Relaxed structures from a DFT study of an N dangling bond (backed by two Ga and one Al) near the interface of Al2O3 on Al0.25Ga0.75N(0001)

They can include metastable forms and reference structures, such as a clean host or a free molecule. Learned potentials proposed many of the starting structures, and made any amorphous part.

A reaction's end (Al71Ga56H5N75O79, net moment 1 μB), relaxed in r2SCAN:
286
Lattice="11.4785 0 0 -0.4415 11.47 0 -0.3357 -0.4538 23.5157" pbc="T T T"
N 3.485 0.887 0.018
N 5.571 3.181 0.04
N 2.522 4.004 0.122
N 10.945 4.796 0.121
N 7.84 5.498 0.069
N 0.792 10.093 0.063
N 0.349 1.686 0.199
N 8.715 2.4 0.151
N 4.702 6.292 0.206
N 6.908 8.599 0.19
N 6.528 0.167 0.319
N 1.722 7.09 0.343
N 10.027 7.85 0.332
N 3.939 9.33 0.259
N 9.106 10.925 0.332
Al 5.167 1.462 0.728
Ga 2.175 2.18 0.725
Ga 7.342 3.723 0.688
Ga 10.466 3.007 0.753
Ga 4.316 4.465 0.77
Ga 1.213 5.252 0.822
Ga 9.565 6.003 0.814
Ga 6.535 6.766 0.783
Ga 2.556 10.625 0.763
Ga 10.949 11.342 0.808
Al 8.274 0.722 0.883
Al 3.482 7.577 0.863
Ga 0.338 8.362 0.865
Ga 8.654 9.098 0.906
Al 5.655 9.841 0.866
N 5.163 1.394 2.674
N 2.145 2.169 2.701
N 10.506 2.97 2.707
N 7.39 3.727 2.689
N 4.307 4.491 2.73
N 6.515 6.8 2.739
N 3.395 7.562 2.748
N 2.543 10.669 2.725
N 8.231 0.685 2.762
N 1.23 5.3 2.772
N 9.605 6.015 2.769
N 0.381 8.311 2.806
N 8.714 9.093 2.821
N 5.651 9.895 2.752
N 10.94 11.373 2.752
Al 6.494 0.186 3.343
Al 3.435 0.933 3.338
Ga 5.631 3.194 3.321
Ga 2.541 3.974 3.349
Ga 0.357 1.7 3.356
Ga 8.726 2.476 3.356
Ga 10.94 4.746 3.386
Ga 7.824 5.503 3.36
Ga 4.747 6.283 3.359
Al 1.674 7.046 3.377
Ga 10.058 7.808 3.389
Ga 6.942 8.581 3.409
Ga 3.861 9.367 3.355
Ga 0.799 10.118 3.402
Ga 9.155 10.894 3.395
N 6.515 0.179 5.243
N 3.4 0.896 5.255
N 0.307 1.722 5.314
N 8.779 2.476 5.315
N 5.64 3.213 5.281
N 2.539 3.975 5.302
N 10.921 4.704 5.346
N 7.806 5.544 5.314
N 4.791 6.313 5.315
N 1.659 7.035 5.277
N 10.028 7.838 5.339
N 3.834 9.388 5.305
N 0.82 10.128 5.348
N 9.166 10.839 5.348
N 6.983 8.562 5.36
Ga 8.28 0.68 5.927
Ga 5.17 1.429 5.903
Ga 2.093 2.19 5.947
Ga 7.411 3.732 5.918
Ga 4.316 4.505 5.893
Ga 9.6 6.025 5.923
Al 6.526 6.805 5.912
Ga 3.424 7.58 5.917
Ga 0.342 8.326 5.938
Al 8.729 9.086 5.933
Ga 5.628 9.868 5.918
Al 2.546 10.633 5.928
Ga 11.383 -0.082 5.963
Al 10.499 2.957 5.95
Ga 1.218 5.254 5.951
N 4.269 4.494 7.833
N 6.533 6.806 7.799
N 8.751 9.097 7.829
N 2.565 10.606 7.828
N -0.06 -0.052 7.921
N 8.284 0.705 7.886
N 5.159 1.444 7.854
N 2.056 2.226 7.925
N 10.497 2.902 7.861
N 7.438 3.698 7.872
N 1.25 5.224 7.928
N 9.616 6.011 7.866
N 3.431 7.622 7.87
N 0.346 8.315 7.887
N 5.583 9.874 7.865
Ga 5.628 3.234 8.44
Ga 4.757 6.298 8.414
Ga 6.961 8.617 8.442
Ga 6.501 0.191 8.503
Ga 3.394 0.921 8.512
Al 0.33 1.687 8.544
Al 8.748 2.447 8.465
Al 2.572 3.968 8.479
Ga 10.906 4.718 8.506
Ga 7.839 5.522 8.469
Ga 1.678 7.052 8.507
Ga 10.056 7.792 8.508
Al 3.855 9.377 8.472
Ga 0.806 10.094 8.537
Ga 9.193 10.883 8.502
N 8.778 2.464 10.349
N 4.768 6.277 10.334
N 5.605 3.269 10.377
N 2.655 3.978 10.389
N 7.813 5.534 10.418
N 6.938 8.695 10.377
N 3.855 9.413 10.369
N 9.214 10.882 10.449
N 6.461 0.203 10.465
N 3.368 0.888 10.482
N 0.304 1.68 10.493
N 10.877 4.694 10.478
N 1.694 7.028 10.481
N 10.062 7.757 10.455
N 0.85 10.044 10.502
Ga 7.407 3.713 10.917
Ga 1.237 5.199 10.887
Ga 5.125 1.512 11.029
Al 10.46 2.928 11.045
Al 4.384 4.561 10.984
Ga 6.503 6.862 10.959
Ga 3.495 7.596 10.974
Ga 8.747 9.105 11.002
Al 5.596 9.905 10.99
Ga 8.279 0.682 11.066
Ga 2.085 2.228 11.065
Ga 0.34 8.255 11.144
Al 2.553 10.597 11.112
Ga -0.061 -0.186 11.185
Ga 9.541 6.007 11.173
H 8.309 0.687 12.601
O 4.747 4.762 12.744
O 1.172 4.989 12.717
O 6.601 7.334 12.726
O 5.342 9.901 12.73
O 4.739 2.02 12.849
O 7.342 3.363 12.751
O 3.877 7.475 12.777
O 9.069 8.955 12.823
O 10.412 2.972 12.87
O 2.594 10.781 12.908
O 1.874 2.422 12.985
O 9.008 6.101 13.006
O 0.237 7.872 13.046
O -0.244 10.722 12.989
Al 5.696 3.386 13.623
Al 8.161 7.638 13.556
Al 8.767 2.844 13.746
Al 0.519 3.563 13.667
Al 5.326 8.286 13.696
Al 3.994 6.027 13.799
Al 0.842 6.37 13.781
Al 4.172 10.73 13.83
Al 10.576 9.185 13.947
Al 3.321 2.167 13.985
Al 1.145 11.153 14.183
O 8.694 1.276 14.623
O -0.357 5.341 14.59
O 2.411 6.168 14.651
O 5.551 0.395 14.816
O 4.148 3.543 14.836
Al 9.341 5.696 14.793
O 6.969 8.556 14.753
O 5.106 6.766 14.918
O 4.246 9.3 14.864
O 3.102 0.69 14.995
O 9.61 7.595 14.983
O 0.443 0.8 15.054
O 6.688 2.908 15.084
O 9.034 3.944 15.052
O 0.755 9.648 15.12
O 9.479 10.187 15.118
Al 10.172 0.44 15.256
Al 7.049 1.083 15.436
O 0.874 3.349 15.398
O 7.53 5.846 15.518
Al 8.005 9.541 15.845
Al 6.515 7.228 16.008
Al 7.505 4.133 16.177
Al -0.107 4.735 16.326
Al 4.516 0.753 16.352
Al 2.361 6.353 16.418
O 7.27 11.008 16.413
Al 0.56 1.922 16.548
Al 4.359 3.862 16.577
Al 4.034 9.031 16.555
O 2.519 8.102 16.733
O 10.315 1.269 16.782
O 9.753 5.687 16.81
Al 0.994 9.115 16.771
O 0.744 6.141 16.869
Al 9.655 7.471 16.902
O 6.153 1.341 17.038
O 7.992 8.163 16.977
O 3.819 2.269 17.123
O 5.938 4.421 17.223
O 5.317 7.949 17.217
O 3.275 5.113 17.281
O 10.811 8.779 17.297
O 3.954 10.662 17.296
O -0.204 3.401 17.54
O 8.493 3.698 17.663
Al 7.164 0.293 17.935
Al 9.616 2.38 17.948
O 1.517 1.315 17.985
O 1.568 9.806 18.363
Al 9.084 5.245 18.547
O 8.488 1.109 18.655
Al 3.265 2.228 18.801
O 9.724 7.12 18.853
Al 5.069 7.584 18.937
Al 5.898 4.544 19.045
Al 10.271 9.198 18.974
Al 1.518 -0.086 19.101
O 5.899 10.713 19.091
O 2.103 3.588 19.194
Al 2.943 5.208 19.215
O 8.677 10.017 19.206
Al 4.084 10.571 19.215
O -0.634 10.913 19.186
Al 0.278 3.365 19.327
O 4.66 5.918 19.289
O 1.702 6.561 19.332
O 3.745 8.733 19.258
O 3.397 0.524 19.469
O 10.564 2.058 19.478
O 4.79 3.189 19.519
O 10.653 4.843 19.471
Al 1.947 8.369 19.519
Al 9.847 0.388 19.564
O 7.535 5.125 19.569
Al -0.192 6.57 19.694
Al 7.103 9.608 19.725
O 6.488 8.017 19.809
O 0.117 8.416 19.956
O 1.574 -0.337 21.022
O 3.098 4.983 21.145
O 6.7 1.981 21.218
O 0.541 3.529 21.215
O 3.985 10.532 21.196
O 9.288 0.527 21.291
O 2.047 8.613 21.336
O 3.398 2.195 21.427
Al 5.216 2.85 21.408
O 5.8 4.672 21.418
O 10.726 6.271 21.441
O 8.924 3.757 21.469
Al 7.589 5.049 21.508
H 1.509 6.196 21.5
O 7.222 9.682 21.498
Al 3.177 0.373 21.551
O 7.986 6.849 21.611
O 4.807 7.554 21.597
O 10.008 9.197 21.618
Al 0.463 9.521 21.627
Al 10.579 4.454 21.723
Al 8.319 2.032 21.768
Al 2.233 3.542 21.756
Al 6.604 8 21.757
Al 4.479 5.805 21.856
Al 3.665 8.925 21.91
Al 9.592 7.468 22.022
Al 8.736 10.398 22.029
H 0.008 1.208 22.693
H 6.22 -0.305 22.808
H 1.365 6.626 22.819

A reaction's end (Al71Ga56H5N75O79, net moment 1 μB), relaxed in HSE06:
286
Lattice="11.4785 0 0 -0.4415 11.47 0 -0.3357 -0.4538 23.5157" pbc="T T T"
N 3.484 0.889 0.02
N 5.569 3.186 0.047
N 2.523 4.006 0.12
N 10.947 4.798 0.124
N 7.839 5.501 0.076
N 0.793 10.097 0.068
N 0.35 1.689 0.208
N 8.716 2.403 0.159
N 4.703 6.296 0.211
N 6.908 8.603 0.194
N 6.527 0.17 0.326
N 1.722 7.095 0.344
N 10.027 7.854 0.335
N 3.938 9.334 0.26
N 9.107 10.929 0.333
Al 5.166 1.465 0.731
Ga 2.177 2.184 0.728
Ga 7.341 3.725 0.69
Ga 10.468 3.01 0.758
Ga 4.313 4.469 0.772
Ga 1.215 5.257 0.82
Ga 9.566 6.006 0.814
Ga 6.534 6.77 0.785
Ga 2.557 10.629 0.764
Ga 10.949 11.346 0.813
Al 8.274 0.725 0.887
Al 3.483 7.581 0.866
Ga 0.339 8.366 0.869
Ga 8.653 9.103 0.907
Al 5.654 9.844 0.869
N 5.162 1.399 2.677
N 2.145 2.174 2.704
N 10.506 2.974 2.711
N 7.389 3.731 2.692
N 4.306 4.495 2.732
N 6.515 6.804 2.741
N 2.542 10.673 2.726
N 8.232 0.687 2.765
N 1.231 5.303 2.772
N 9.605 6.018 2.769
N 3.396 7.567 2.751
N 0.38 8.316 2.809
N 8.714 9.096 2.823
N 5.65 9.897 2.755
N 10.939 11.376 2.756
Al 6.493 0.189 3.342
Al 3.434 0.935 3.339
Ga 5.63 3.198 3.322
Ga 0.357 1.703 3.357
Ga 8.726 2.481 3.356
Ga 2.542 3.979 3.351
Ga 10.94 4.75 3.387
Ga 7.824 5.507 3.36
Ga 4.747 6.287 3.359
Al 1.673 7.05 3.378
Ga 10.057 7.811 3.39
Ga 6.943 8.584 3.41
Ga 3.86 9.373 3.355
Ga 0.8 10.123 3.405
Ga 9.155 10.895 3.397
N 6.516 0.183 5.243
N 3.399 0.901 5.257
N 0.307 1.726 5.315
N 8.777 2.48 5.316
N 5.639 3.217 5.281
N 2.539 3.979 5.303
N 10.921 4.71 5.346
N 7.806 5.547 5.314
N 4.79 6.317 5.316
N 1.659 7.039 5.278
N 10.028 7.841 5.34
N 3.834 9.392 5.305
N 0.82 10.132 5.349
N 9.167 10.843 5.349
N 6.982 8.566 5.36
Ga 8.28 0.684 5.926
Ga 5.17 1.433 5.901
Ga 2.091 2.195 5.947
Al 10.499 2.961 5.948
Ga 7.41 3.737 5.917
Ga 4.316 4.509 5.893
Ga 9.599 6.029 5.924
Al 6.526 6.809 5.912
Ga 3.424 7.585 5.916
Ga 0.342 8.331 5.938
Al 8.729 9.089 5.933
Ga 5.627 9.873 5.915
Al 2.546 10.636 5.927
Ga 11.384 -0.077 5.964
Ga 1.218 5.257 5.951
N 4.269 4.498 7.833
N 6.532 6.81 7.8
N 8.751 9.102 7.829
N 2.565 10.611 7.827
N -0.059 -0.048 7.922
N 8.283 0.709 7.885
N 5.158 1.448 7.852
N 2.056 2.23 7.924
N 10.497 2.908 7.859
N 7.436 3.703 7.87
N 1.25 5.229 7.927
N 9.616 6.015 7.865
N 3.431 7.625 7.869
N 0.347 8.319 7.887
N 5.584 9.88 7.863
Ga 5.625 3.238 8.438
Ga 4.757 6.301 8.413
Ga 6.96 8.621 8.438
Ga 6.499 0.196 8.501
Ga 3.394 0.925 8.509
Al 0.329 1.692 8.543
Al 8.747 2.452 8.458
Al 2.571 3.973 8.478
Ga 10.906 4.721 8.504
Ga 7.84 5.526 8.467
Ga 1.678 7.056 8.506
Ga 10.056 7.796 8.504
Al 3.855 9.382 8.467
Ga 0.807 10.098 8.535
Ga 9.193 10.889 8.5
N 8.777 2.474 10.341
N 4.77 6.28 10.333
N 5.604 3.272 10.374
N 2.653 3.982 10.388
N 7.811 5.539 10.415
N 6.939 8.701 10.372
N 3.855 9.417 10.364
N 9.215 10.886 10.447
N 6.462 0.209 10.462
N 3.367 0.894 10.478
N 0.304 1.684 10.494
N 10.876 4.701 10.474
N 1.695 7.031 10.479
N 10.062 7.762 10.451
N 0.851 10.046 10.5
Ga 7.405 3.718 10.914
Ga 1.235 5.202 10.887
Ga 5.124 1.515 11.024
Al 10.458 2.935 11.039
Al 4.384 4.563 10.984
Ga 6.504 6.869 10.957
Ga 3.497 7.6 10.968
Ga 8.748 9.109 10.999
Al 5.595 9.911 10.985
Ga 8.282 0.692 11.054
Ga 2.085 2.232 11.063
Ga 0.341 8.257 11.143
Al 2.554 10.603 11.107
Ga -0.058 -0.182 11.181
Ga 9.539 6.013 11.168
H 8.32 0.722 12.593
O 7.337 3.366 12.746
O 4.74 4.76 12.749
O 1.161 4.989 12.716
O 6.608 7.35 12.721
O 5.335 9.909 12.725
O 4.741 2.019 12.842
O 3.886 7.482 12.769
O 9.077 8.958 12.82
O 10.408 2.976 12.865
O 2.593 10.785 12.903
O 1.881 2.427 12.986
O 9.008 6.112 13.003
O 0.241 7.872 13.045
O -0.237 10.724 12.987
Al 5.694 3.379 13.623
Al 8.166 7.646 13.554
Al 8.759 2.846 13.744
Al 0.514 3.562 13.662
Al 5.331 8.296 13.69
Al 4.003 6.042 13.791
Al 0.841 6.369 13.781
Al 4.167 10.736 13.83
Al 10.583 9.19 13.942
Al 3.329 2.156 13.979
Al 1.145 11.148 14.185
O 8.701 1.276 14.62
O -0.361 5.349 14.589
O 2.419 6.168 14.641
O 6.976 8.562 14.749
O 5.555 0.397 14.812
O 4.16 3.519 14.842
Al 9.338 5.703 14.79
O 5.113 6.78 14.909
O 4.252 9.307 14.862
O 3.112 0.679 14.987
O 9.029 3.953 15.044
O 9.602 7.599 14.984
O 0.45 0.794 15.063
O 6.702 2.907 15.078
O 0.753 9.643 15.12
O 9.487 10.191 15.112
Al 10.177 0.443 15.255
Al 7.056 1.081 15.43
O 0.85 3.347 15.394
O 7.529 5.85 15.529
Al 8.018 9.539 15.835
Al 6.52 7.239 16.001
Al 7.511 4.135 16.175
Al 4.525 0.747 16.349
Al -0.112 4.736 16.321
Al 2.367 6.346 16.41
O 7.282 11.007 16.402
Al 0.557 1.925 16.552
Al 4.366 3.848 16.582
Al 4.036 9.028 16.55
O 2.522 8.097 16.723
O 10.319 1.278 16.777
O 9.755 5.686 16.809
Al 0.993 9.102 16.768
O 0.751 6.136 16.854
Al 9.65 7.467 16.903
O 6.162 1.33 17.029
O 7.993 8.17 16.973
O 3.825 2.256 17.131
O 5.941 4.407 17.226
O 5.318 7.948 17.216
O 3.28 5.105 17.276
O 10.81 8.773 17.299
O 3.957 10.657 17.295
O -0.199 3.405 17.544
O 8.5 3.7 17.661
Al 7.172 0.282 17.924
Al 9.619 2.38 17.947
O 1.514 1.321 17.995
O 1.562 9.798 18.36
Al 9.088 5.241 18.55
O 8.494 1.1 18.645
Al 3.263 2.227 18.807
O 9.725 7.11 18.849
Al 5.067 7.587 18.936
Al 5.898 4.544 19.045
Al 10.279 9.203 18.973
Al 1.521 -0.09 19.1
O 5.903 10.71 19.086
O 2.106 3.588 19.204
Al 2.946 5.208 19.214
O 8.683 10.014 19.221
Al 4.085 10.568 19.211
O -0.633 10.917 19.187
Al 0.279 3.363 19.329
O 4.661 5.921 19.284
O 1.699 6.561 19.33
O 3.74 8.732 19.258
O 3.396 0.519 19.468
O 10.559 2.06 19.476
O 4.788 3.195 19.524
O 10.655 4.84 19.478
Al 1.943 8.366 19.521
Al 9.847 0.391 19.566
O 7.536 5.118 19.572
Al -0.196 6.568 19.697
Al 7.105 9.611 19.732
O 6.479 8.026 19.815
O 0.113 8.414 19.959
O 1.578 -0.345 21.02
O 3.102 4.987 21.147
O 6.7 1.997 21.229
O 0.54 3.524 21.216
O 3.98 10.528 21.193
O 9.282 0.53 21.291
O 2.042 8.602 21.339
O 3.399 2.193 21.426
Al 5.215 2.858 21.412
O 5.799 4.678 21.424
O 10.714 6.273 21.441
O 8.925 3.761 21.48
Al 7.588 5.049 21.513
H 1.464 6.094 21.479
O 7.225 9.681 21.502
Al 3.177 0.37 21.55
O 7.98 6.852 21.616
O 4.806 7.556 21.603
O 10.011 9.2 21.627
Al 0.465 9.52 21.631
Al 10.58 4.456 21.723
Al 8.317 2.037 21.778
Al 2.234 3.544 21.751
Al 6.601 8.003 21.762
Al 4.479 5.808 21.862
Al 3.66 8.924 21.909
Al 9.587 7.471 22.026
Al 8.737 10.4 22.029
H 0.007 1.212 22.704
H 6.22 -0.305 22.817
H 1.364 6.641 22.828

A reaction's end (Al71Ga56H5N75O79, net moment 1 μB), relaxed in HSE06 under constraints:
286
Lattice="11.4785 0 0 -0.4415 11.47 0 -0.3357 -0.4538 23.5157" pbc="T T T"
N 3.483 0.887 0.022
N 5.568 3.187 0.05
N 2.523 4.003 0.119
N 10.944 4.797 0.124
N 7.841 5.501 0.076
N 0.789 10.101 0.066
N 0.349 1.69 0.209
N 8.714 2.403 0.159
N 4.704 6.294 0.204
N 6.904 8.604 0.194
N 6.526 0.172 0.326
N 10.021 7.855 0.329
N 3.938 9.335 0.256
N 9.104 10.93 0.333
N 1.716 7.088 0.578
Al 5.165 1.466 0.732
Ga 2.177 2.18 0.729
Ga 7.34 3.725 0.69
Ga 10.464 3.009 0.76
Ga 4.312 4.469 0.773
Ga 1.208 5.231 0.833
Ga 9.566 6.007 0.815
Ga 6.537 6.77 0.784
Ga 2.555 10.627 0.765
Ga 10.945 11.351 0.814
Al 8.272 0.725 0.888
Al 3.51 7.587 0.875
Ga 0.316 8.385 0.873
Ga 8.648 9.104 0.906
Al 5.653 9.848 0.869
N 5.161 1.399 2.679
N 2.145 2.171 2.705
N 10.503 2.973 2.713
N 7.389 3.731 2.693
N 4.306 4.495 2.733
N 6.516 6.803 2.74
N 2.541 10.672 2.728
N 8.231 0.687 2.766
N 1.226 5.287 2.791
N 9.605 6.019 2.771
N 3.41 7.57 2.765
N 0.37 8.324 2.821
N 8.711 9.096 2.822
N 5.65 9.899 2.755
N 10.937 11.378 2.757
Al 6.493 0.19 3.344
Al 3.434 0.934 3.341
Ga 5.63 3.198 3.323
Ga 0.355 1.704 3.359
Ga 8.724 2.479 3.358
Ga 2.545 3.973 3.36
Ga 10.934 4.747 3.395
Ga 7.824 5.506 3.361
Ga 4.752 6.282 3.366
Al 1.673 7.049 3.365
Ga 10.051 7.811 3.396
Ga 6.94 8.584 3.41
Ga 3.861 9.378 3.363
Ga 0.798 10.128 3.41
Ga 9.153 10.895 3.398
N 6.515 0.182 5.245
N 3.398 0.9 5.259
N 0.306 1.726 5.317
N 8.777 2.479 5.318
N 5.639 3.217 5.282
N 2.541 3.976 5.309
N 7.805 5.547 5.315
N 4.791 6.315 5.321
N 1.659 7.039 5.273
N 10.025 7.841 5.344
N 3.834 9.393 5.31
N 10.918 4.709 5.352
N 6.981 8.565 5.361
N 0.819 10.134 5.353
N 9.166 10.842 5.35
Ga 8.279 0.684 5.928
Ga 5.17 1.432 5.903
Ga 7.409 3.736 5.919
Ga 4.316 4.507 5.897
Ga 1.218 5.258 5.949
Ga 9.597 6.028 5.928
Al 6.526 6.809 5.915
Ga 3.422 7.584 5.915
Ga 0.343 8.329 5.936
Al 8.727 9.09 5.936
Ga 5.627 9.873 5.919
Al 2.545 10.637 5.931
Ga 11.382 -0.076 5.967
Ga 2.09 2.193 5.95
Al 10.498 2.96 5.952
N 4.269 4.498 7.837
N 6.532 6.81 7.802
N 8.75 9.103 7.832
N 2.564 10.611 7.83
N -0.061 -0.048 7.924
N 8.282 0.709 7.886
N 5.157 1.448 7.854
N 2.055 2.229 7.927
N 10.496 2.907 7.862
N 7.435 3.703 7.872
N 1.249 5.229 7.927
N 9.615 6.015 7.868
N 3.43 7.625 7.869
N 0.346 8.318 7.886
N 5.583 9.879 7.865
Ga 5.625 3.237 8.441
Ga 4.756 6.301 8.415
Ga 6.959 8.621 8.441
Ga 6.499 0.195 8.503
Ga 3.394 0.925 8.512
Al 0.328 1.692 8.545
Al 8.746 2.452 8.46
Al 2.57 3.973 8.479
Ga 10.906 4.721 8.505
Ga 7.839 5.526 8.47
Ga 1.677 7.056 8.506
Ga 10.056 7.797 8.505
Al 3.854 9.381 8.469
Ga 0.806 10.097 8.536
Ga 9.192 10.889 8.502
N 8.776 2.473 10.343
N 4.769 6.28 10.334
N 5.603 3.272 10.376
N 2.652 3.982 10.389
N 7.81 5.539 10.417
N 6.938 8.701 10.374
N 3.854 9.416 10.365
N 9.214 10.886 10.449
N 6.461 0.209 10.464
N 3.367 0.893 10.48
N 0.303 1.683 10.495
N 10.875 4.701 10.475
N 1.694 7.031 10.48
N 10.062 7.762 10.452
N 0.85 10.046 10.5
Ga 7.404 3.718 10.916
Ga 1.234 5.202 10.888
Ga 5.123 1.515 11.026
Al 10.458 2.935 11.04
Al 4.383 4.563 10.984
Ga 6.503 6.868 10.959
Ga 3.495 7.599 10.97
Ga 8.747 9.109 11
Al 5.593 9.91 10.987
Ga 8.281 0.691 11.056
Ga 2.085 2.232 11.064
Ga 0.34 8.257 11.143
Al 2.553 10.602 11.108
Ga -0.059 -0.183 11.182
Ga 9.539 6.013 11.17
H 8.319 0.721 12.595
O 7.337 3.366 12.746
O 4.739 4.76 12.749
O 1.161 4.989 12.717
O 6.606 7.348 12.723
O 5.332 9.908 12.726
O 4.741 2.019 12.844
O 3.883 7.48 12.771
O 9.075 8.957 12.82
O 10.409 2.977 12.865
O 2.591 10.784 12.903
O 1.881 2.427 12.985
O 9.009 6.112 13.004
O 0.24 7.872 13.045
O -0.239 10.723 12.986
Al 5.694 3.381 13.623
Al 8.164 7.645 13.555
Al 8.76 2.847 13.743
Al 0.516 3.561 13.662
Al 5.328 8.295 13.691
Al 4 6.04 13.794
Al 0.842 6.37 13.781
Al 4.165 10.735 13.832
Al 10.58 9.189 13.943
Al 3.329 2.158 13.981
Al 1.143 11.147 14.184
O 8.701 1.278 14.619
O -0.358 5.355 14.594
O 2.416 6.169 14.645
O 6.973 8.562 14.748
O 5.556 0.396 14.812
O 4.159 3.523 14.841
Al 9.339 5.704 14.792
O 5.111 6.779 14.909
O 4.248 9.305 14.863
O 3.113 0.678 14.985
O 9.03 3.954 15.042
O 9.601 7.601 14.983
O 0.449 0.796 15.058
O 6.701 2.907 15.078
O 0.752 9.645 15.121
O 9.486 10.192 15.11
Al 10.176 0.443 15.255
Al 7.056 1.082 15.43
O 0.852 3.348 15.392
O 7.528 5.851 15.527
Al 8.016 9.54 15.834
Al 6.518 7.239 16.001
Al 7.511 4.136 16.174
Al 4.527 0.747 16.349
Al -0.111 4.735 16.323
Al 2.364 6.344 16.416
O 7.284 11.009 16.402
Al 0.557 1.924 16.549
Al 4.366 3.85 16.582
Al 4.033 9.026 16.552
O 2.517 8.096 16.727
O 10.319 1.274 16.777
O 9.755 5.688 16.804
Al 0.991 9.106 16.77
O 0.753 6.127 16.874
Al 9.647 7.469 16.903
O 6.163 1.331 17.029
O 7.99 8.172 16.972
O 3.827 2.257 17.127
O 5.942 4.409 17.224
O 5.316 7.947 17.215
O 3.282 5.107 17.28
O 10.809 8.773 17.297
O 3.957 10.657 17.294
O -0.2 3.4 17.54
O 8.501 3.698 17.658
Al 7.175 0.284 17.924
Al 9.622 2.381 17.946
O 1.516 1.318 17.987
O 1.559 9.8 18.361
Al 9.087 5.241 18.544
O 8.496 1.103 18.647
Al 3.265 2.224 18.801
O 9.72 7.111 18.842
Al 5.066 7.587 18.935
Al 5.9 4.543 19.043
Al 10.278 9.204 18.971
Al 1.52 -0.086 19.099
O 5.904 10.711 19.083
O 2.107 3.582 19.199
Al 2.945 5.206 19.221
O 8.682 10.015 19.221
Al 4.087 10.569 19.21
O -0.634 10.916 19.187
Al 0.28 3.367 19.325
O 4.664 5.92 19.286
O 3.741 8.733 19.255
O 1.698 6.555 19.366
O 3.395 0.518 19.465
O 10.564 2.061 19.478
O 4.794 3.189 19.52
O 10.654 4.84 19.464
Al 1.94 8.367 19.523
Al 9.849 0.392 19.567
O 7.539 5.118 19.568
Al -0.199 6.567 19.688
Al 7.104 9.613 19.731
O 6.476 8.029 19.816
O 0.107 8.411 19.958
O 1.566 -0.317 21.022
O 3.127 4.958 21.136
O 6.699 1.991 21.231
O 0.547 3.549 21.213
O 3.994 10.54 21.193
O 9.283 0.532 21.292
O 2.046 8.664 21.321
O 3.405 2.188 21.427
Al 5.216 2.857 21.404
O 5.808 4.674 21.421
O 10.69 6.267 21.423
Al 3.178 0.37 21.548
O 8.924 3.758 21.479
Al 7.592 5.051 21.508
O 7.222 9.683 21.503
O 7.972 6.854 21.616
O 4.8 7.556 21.602
O 10.009 9.204 21.627
Al 0.462 9.539 21.626
Al 2.241 3.536 21.748
Al 10.576 4.458 21.722
Al 8.315 2.036 21.777
H 1.792 6.148 21.812
Al 6.595 8.005 21.76
Al 4.488 5.802 21.853
Al 3.662 8.934 21.903
Al 9.581 7.473 22.017
Al 8.734 10.402 22.029
H 1.212 6.521 22.095
H 0.007 1.212 22.705
H 6.218 -0.302 22.817
